Relaxed structures from a DFT study of perovskite SrHfO3 with 2 Al for Hf and 1 O vacancy in 8 formula units; lowest arrangement found, stress-free

They can include metastable forms, forms that only their symmetry keeps from distorting, and reference structures, such as a clean host or a free molecule. Many lattices were held, and may come from another functional. Learned potentials proposed many of the starting structures, and made any amorphous part.

A crystal, started in the perovskite structure (Al2Hf6Sr8O23), relaxed in PBEsol with the lattice free:
{"group": "Amm2", "cell": {"a": 8.056, "b": 11.299, "c": 11.312}, "sites": [["Al", "4c", 0.222, 0, 0.7502], ["Hf", "4c", 0.2489, 0, 0.248], ["Hf", "8f", 0.2528, 0.2497, 0.9983], ["O", "2a", 0, 0, 0.2984], ["O", "2a", 0, 0, 0.7587], ["O", "2b", 0.5, 0, 0.2007], ["O", "4d", 0, 0.2286, 0.4688], ["O", "4e", 0.5, 0.2251, 0.0306], ["O", "8f", 0.1931, 0.1266, 0.124], ["O", "8f", 0.2549, 0.1171, 0.63], ["O", "8f", 0.2729, 0.1177, 0.8655], ["O", "8f", 0.3045, 0.1266, 0.3721], ["Sr", "2a", 0, 0, 0.5141], ["Sr", "2a", 0, 0, 0.9941], ["Sr", "2b", 0.5, 0, 0.5007], ["Sr", "2b", 0.5, 0, 0.9846], ["Sr", "4d", 0, 0.2452, 0.747], ["Sr", "4e", 0.5, 0.2476, 0.7493]]}

A crystal, started in the perovskite structure (Al2Hf6Sr8O23), relaxed in r2SCAN+rVV10 with the lattice free:
{"group": "Amm2", "cell": {"a": 8.058, "b": 11.303, "c": 11.321}, "sites": [["Al", "4c", 0.2214, 0, 0.75], ["Hf", "4c", 0.249, 0, 0.2481], ["Hf", "8f", 0.2527, 0.2497, 0.9984], ["O", "2a", 0, 0, 0.297], ["O", "2a", 0, 0, 0.7565], ["O", "2b", 0.5, 0, 0.2018], ["O", "4d", 0, 0.2288, 0.4706], ["O", "4e", 0.5, 0.2256, 0.0287], ["O", "8f", 0.1953, 0.1267, 0.124], ["O", "8f", 0.2563, 0.1169, 0.6305], ["O", "8f", 0.2704, 0.1173, 0.8654], ["O", "8f", 0.3023, 0.1266, 0.3723], ["Sr", "2a", 0, 0, 0.5135], ["Sr", "2a", 0, 0, 0.993], ["Sr", "2b", 0.5, 0, 0.5023], ["Sr", "2b", 0.5, 0, 0.9849], ["Sr", "4d", 0, 0.2451, 0.7473], ["Sr", "4e", 0.5, 0.2473, 0.749]]}

A crystal, started in the perovskite structure (Al2Hf6Sr8O23), relaxed in LDA with the lattice free:
{"group": "Amm2", "cell": {"a": 7.98, "b": 11.197, "c": 11.22}, "sites": [["Al", "4c", 0.2227, 0, 0.7502], ["Hf", "4c", 0.2488, 0, 0.248], ["Hf", "8f", 0.2528, 0.2497, 0.9983], ["O", "2a", 0, 0, 0.3002], ["O", "2a", 0, 0, 0.7586], ["O", "2b", 0.5, 0, 0.1991], ["O", "4d", 0, 0.2274, 0.4677], ["O", "4e", 0.5, 0.2235, 0.0318], ["O", "8f", 0.1906, 0.1267, 0.1241], ["O", "8f", 0.2553, 0.117, 0.6301], ["O", "8f", 0.2732, 0.1177, 0.8653], ["O", "8f", 0.3068, 0.1266, 0.3721], ["Sr", "2a", 0, 0, 0.515], ["Sr", "2a", 0, 0, 0.9937], ["Sr", "2b", 0.5, 0, 0.501], ["Sr", "2b", 0.5, 0, 0.9839], ["Sr", "4d", 0, 0.2446, 0.747], ["Sr", "4e", 0.5, 0.2474, 0.7492]]}
